Relaxed surfaces of SrBa2Ta2O5N2 (I4/mmm)

Miller indices refer to the conventional cell with roughly a = 4.0 Å, c = 21.7 Å. A slab's termination, or an adsorbate's site, needn't be the most stable one. Unless it was free, the lattice is the bulk crystal's, which may come from another functional.

A (001) slab (2 Ba, 2 N, 5 O, 1 Sr and 2 Ta atoms), relaxed in r2SCAN:
12
Lattice="4.048 0 0 0 4.048 0 0 0 24.0611" pbc="T T F"
Ba 0 0 7.883
N 2.024 2.024 8.004
Ta 2.024 2.024 9.893
O 2.024 0 10.085
O 0 2.024 10.085
Sr 0 0 12.031
O 2.024 2.024 12.031
O 2.024 0 13.976
O 0 2.024 13.976
Ta 2.024 2.024 14.168
N 2.024 2.024 16.057
Ba 0 0 16.178

A (001) slab (4 Ba, 4 N, 10 O, 2 Sr and 4 Ta atoms), relaxed in r2SCAN with the first 14 atoms held:
24
Lattice="4.048 0 0 0 4.048 0 0 0 35.1309" pbc="T T F"
Sr 0 0 12.031
O 2.024 2.024 12.031
O 2.024 0 13.97
O 0 2.024 13.97
Ta 2.024 2.024 14.161
N 2.024 2.024 16.062
Ba 0 0 16.161
Ba 2.024 2.024 18.97
N 0 0 19.069
Ta 0 0 20.97
O 2.024 0 21.161
O 0 2.024 21.161
O 0 0 23.1
Sr 2.024 2.024 23.1
Ba 0 0 7.883
N 2.024 2.024 8.004
Ta 2.024 2.024 9.893
O 2.024 0 10.085
O 0 2.024 10.085
O 2.024 0 25.046
O 0 2.024 25.046
Ta 0 0 25.238
N 0 0 27.127
Ba 2.024 2.024 27.248
